Relaxed structures from a DFT study of CFCOH adsorbed on Rh(211)

They can include metastable forms and reference structures, such as a clean host or a free molecule. Learned potentials proposed many of the starting structures, and made any amorphous part.

A slab (C2FHORh72), relaxed in rev-vdW-DF2 with the first 36 atoms held:
77
Lattice="10.4379 0 0 -2.0876 10.227 0 0 0 25" pbc="T T F"
Rh 9.394 0.852 6
Rh 7.307 2.557 6
Rh 5.219 4.261 6
Rh 3.131 5.966 6
Rh 1.044 7.67 6
Rh -1.044 9.375 6
Rh 3.479 0 6.778
Rh 1.392 1.704 6.778
Rh -0.696 3.409 6.778
Rh 7.654 5.114 6.778
Rh 5.567 6.818 6.778
Rh 3.479 8.523 6.778
Rh 5.915 0.852 7.556
Rh 3.827 2.557 7.556
Rh 1.74 4.261 7.556
Rh -0.348 5.966 7.556
Rh 8.002 7.67 7.556
Rh 5.915 9.375 7.556
Rh 0 0 8.334
Rh 8.35 1.704 8.334
Rh 6.263 3.409 8.334
Rh 4.175 5.114 8.334
Rh 2.088 6.818 8.334
Rh 0 8.523 8.334
Rh 2.436 0.852 9.112
Rh 0.348 2.557 9.112
Rh 8.698 4.261 9.112
Rh 6.611 5.966 9.112
Rh 4.523 7.67 9.112
Rh 2.436 9.375 9.112
Rh 6.959 0 9.89
Rh 4.871 1.704 9.89
Rh 2.783 3.409 9.89
Rh 0.696 5.114 9.89
Rh -1.392 6.818 9.89
Rh 6.959 8.523 9.89
Rh 9.383 0.839 10.652
Rh 7.294 2.542 10.653
Rh 5.205 4.243 10.655
Rh 3.121 5.952 10.652
Rh 1.031 7.657 10.653
Rh -1.057 9.357 10.655
Rh 1.363 1.668 11.403
Rh 9.721 3.387 11.394
Rh 7.635 5.089 11.403
Rh 5.547 6.794 11.403
Rh 3.461 8.499 11.394
Rh 1.36 10.19 11.406
Rh 5.912 0.848 12.173
Rh 3.826 2.555 12.175
Rh 1.738 4.26 12.172
Rh -0.347 5.963 12.177
Rh 8 7.667 12.165
Rh 5.913 9.375 12.176
Rh 8.353 1.688 13.03
Rh 6.27 3.406 13.031
Rh 4.173 5.118 13.031
Rh 2.075 6.816 13.022
Rh 0.017 0.023 13.133
Rh 0.024 8.541 13.157
Rh 2.476 0.902 13.706
Rh 0.342 2.583 13.698
Rh 8.686 4.22 13.7
Rh 6.594 5.944 13.703
Rh 4.487 7.65 13.698
Rh 2.46 9.371 13.703
Rh 4.868 1.681 14.417
Rh 2.762 3.399 14.415
Rh 0.664 5.071 14.417
Rh 9.006 6.762 14.415
Rh 6.912 8.475 14.41
Rh 4.836 10.184 14.414
C -0.767 8.585 15.059
C -1.875 9.533 15.077
H 9.789 0.71 16.027
O 0.098 0.093 16.178
F 0.046 8.598 16.158

A slab (C2FHORh72), relaxed in rev-vdW-DF2 with the first 36 atoms held:
77
Lattice="10.4379 0 0 -2.0876 10.227 0 0 0 25" pbc="T T F"
Rh 9.394 0.852 6
Rh 7.307 2.557 6
Rh 5.219 4.261 6
Rh 3.131 5.966 6
Rh 1.044 7.67 6
Rh -1.044 9.375 6
Rh 3.479 0 6.778
Rh 1.392 1.704 6.778
Rh -0.696 3.409 6.778
Rh 7.654 5.114 6.778
Rh 5.567 6.818 6.778
Rh 3.479 8.523 6.778
Rh 5.915 0.852 7.556
Rh 3.827 2.557 7.556
Rh 1.74 4.261 7.556
Rh -0.348 5.966 7.556
Rh 8.002 7.67 7.556
Rh 5.915 9.375 7.556
Rh 0 0 8.334
Rh 8.35 1.704 8.334
Rh 6.263 3.409 8.334
Rh 4.175 5.114 8.334
Rh 2.088 6.818 8.334
Rh 0 8.523 8.334
Rh 2.436 0.852 9.112
Rh 0.348 2.557 9.112
Rh 8.698 4.261 9.112
Rh 6.611 5.966 9.112
Rh 4.523 7.67 9.112
Rh 2.436 9.375 9.112
Rh 6.959 0 9.89
Rh 4.871 1.704 9.89
Rh 2.783 3.409 9.89
Rh 0.696 5.114 9.89
Rh -1.392 6.818 9.89
Rh 6.959 8.523 9.89
Rh 3.122 5.954 10.646
Rh 9.383 0.839 10.671
Rh 7.3 2.541 10.659
Rh 5.209 4.244 10.652
Rh 1.029 7.657 10.651
Rh -1.059 9.363 10.661
Rh 1.37 1.678 11.398
Rh 9.721 3.381 11.403
Rh 7.63 5.089 11.389
Rh 5.547 6.792 11.397
Rh 3.458 8.499 11.397
Rh 1.372 10.2 11.388
Rh 5.924 0.848 12.177
Rh 3.831 2.545 12.171
Rh 1.735 4.255 12.174
Rh -0.361 5.967 12.171
Rh 7.993 7.675 12.179
Rh 5.907 9.364 12.175
Rh 6.276 3.38 13.029
Rh 4.178 5.105 13.024
Rh 2.081 6.817 13.024
Rh -0.031 8.525 13.027
Rh 10.434 0.013 13.154
Rh 8.377 1.7 13.175
Rh 2.471 0.84 13.693
Rh 0.408 2.648 13.727
Rh 8.676 4.291 13.698
Rh 6.589 5.91 13.693
Rh 4.475 7.612 13.678
Rh 2.377 9.341 13.69
Rh 4.848 1.647 14.413
Rh 2.809 3.397 14.408
Rh 0.676 5.139 14.409
Rh 8.993 6.783 14.415
Rh 6.875 8.411 14.47
Rh 4.769 10.123 14.453
C 9.459 0.817 14.782
C 6.493 10.128 15.471
O -0.191 1.654 15.619
H 9.667 2.103 16.275
F 6.501 10.217 16.845

A slab (C2FHORh72), relaxed in rev-vdW-DF2 with the first 36 atoms held:
77
Lattice="10.4379 0 0 -2.0876 10.227 0 0 0 25" pbc="T T F"
Rh 9.394 0.852 6
Rh 7.307 2.557 6
Rh 5.219 4.261 6
Rh 3.131 5.966 6
Rh 1.044 7.67 6
Rh -1.044 9.375 6
Rh 3.479 0 6.778
Rh 1.392 1.704 6.778
Rh -0.696 3.409 6.778
Rh 7.654 5.114 6.778
Rh 5.567 6.818 6.778
Rh 3.479 8.523 6.778
Rh 5.915 0.852 7.556
Rh 3.827 2.557 7.556
Rh 1.74 4.261 7.556
Rh -0.348 5.966 7.556
Rh 8.002 7.67 7.556
Rh 5.915 9.375 7.556
Rh 0 0 8.334
Rh 8.35 1.704 8.334
Rh 6.263 3.409 8.334
Rh 4.175 5.114 8.334
Rh 2.088 6.818 8.334
Rh 0 8.523 8.334
Rh 2.436 0.852 9.112
Rh 0.348 2.557 9.112
Rh 8.698 4.261 9.112
Rh 6.611 5.966 9.112
Rh 4.523 7.67 9.112
Rh 2.436 9.375 9.112
Rh 6.959 0 9.89
Rh 4.871 1.704 9.89
Rh 2.783 3.409 9.89
Rh 0.696 5.114 9.89
Rh -1.392 6.818 9.89
Rh 6.959 8.523 9.89
Rh 5.21 4.247 10.649
Rh 9.375 0.842 10.665
Rh 7.299 2.538 10.655
Rh 3.117 5.953 10.655
Rh 1.028 7.654 10.656
Rh -1.057 9.362 10.652
Rh 1.372 1.677 11.39
Rh 9.711 3.368 11.414
Rh 7.638 5.089 11.391
Rh 5.545 6.798 11.393
Rh 3.459 8.5 11.4
Rh 1.374 10.206 11.399
Rh 5.917 0.854 12.177
Rh 3.833 2.557 12.178
Rh 1.741 4.259 12.174
Rh -0.349 5.959 12.175
Rh 7.998 7.67 12.174
Rh 5.911 9.373 12.183
Rh 10.422 0.001 13.027
Rh 6.261 3.432 13.002
Rh 4.169 5.097 13.027
Rh 2.083 6.819 13.035
Rh -0.011 8.532 13.042
Rh 8.347 1.722 13.22
Rh 2.418 0.84 13.694
Rh 0.391 2.553 13.692
Rh 8.697 4.303 13.703
Rh 6.596 5.964 13.69
Rh 4.507 7.623 13.695
Rh 2.397 9.346 13.685
Rh 2.769 3.363 14.42
Rh 0.676 5.08 14.415
Rh 9.015 6.794 14.413
Rh 6.92 8.464 14.414
Rh 4.882 1.685 14.455
Rh 4.813 10.104 14.481
C 7.875 1.736 15.169
C 6.5 1.678 15.583
H 9.684 1.739 15.758
O 8.786 1.842 16.155
F 6.286 1.731 16.927
